Relaxed structures from a DFT study of the aqueous cleavage of the Ge-H bond of GeH(GeH3)(OH)-H (a cluster model of germanium) by water; 3 further explicit waters

They can include metastable forms and fragments. Learned potentials proposed many of the starting structures.

The reactants' complex (2 Ge, 14 H and 5 O atoms, singlet), relaxed in B3LYP-D4 in a continuum of water:
21
pbc="F F F"
O 0.375 1.007 1.661
Ge 2.101 0.642 1.16
Ge 2.097 -0.577 -0.952
H 2.748 -0.147 2.319
O -0.954 2.314 -0.285
O -2.034 0.373 -1.856
O -1.009 -1.326 1.975
O -1.49 -1.998 -0.624
H -0.139 0.171 1.807
H 2.722 2.046 1.052
H 1.606 -2.024 -0.742
H 1.17 0.12 -1.964
H 3.525 -0.625 -1.533
H -1.622 2.874 0.137
H -0.482 1.858 0.464
H -1.643 1.099 -1.304
H -1.588 0.442 -2.714
H -1.865 -1.216 2.416
H -1.228 -1.588 1.043
H -0.629 -2.299 -0.955
H -1.661 -1.146 -1.103

The products' complex (2 Ge, 14 H and 5 O atoms, singlet), relaxed in B3LYP-D4 in a continuum of water:
21
pbc="F F F"
O -1.083 1.907 -0.798
Ge -0.507 1.79 0.908
Ge 1.87 1.28 1.099
H -2.857 -1.354 -1.581
O -0.557 -2.145 1.006
O 1.268 -1.784 -0.982
O -1.368 0.353 1.662
O 0.331 0.282 -2.494
H -2.292 -0.929 -1.302
H -1.091 3.047 1.576
H 2.039 -0.118 1.716
H 2.51 1.323 -0.297
H 2.536 2.331 2.007
H -0.875 -1.244 1.271
H -0.159 -2.517 1.807
H 0.635 -1.921 -0.23
H 2.092 -1.495 -0.563
H -0.584 1.305 -1.406
H -2.327 0.487 1.73
H 0.666 -0.486 -1.963
H -0.246 -0.111 -3.166
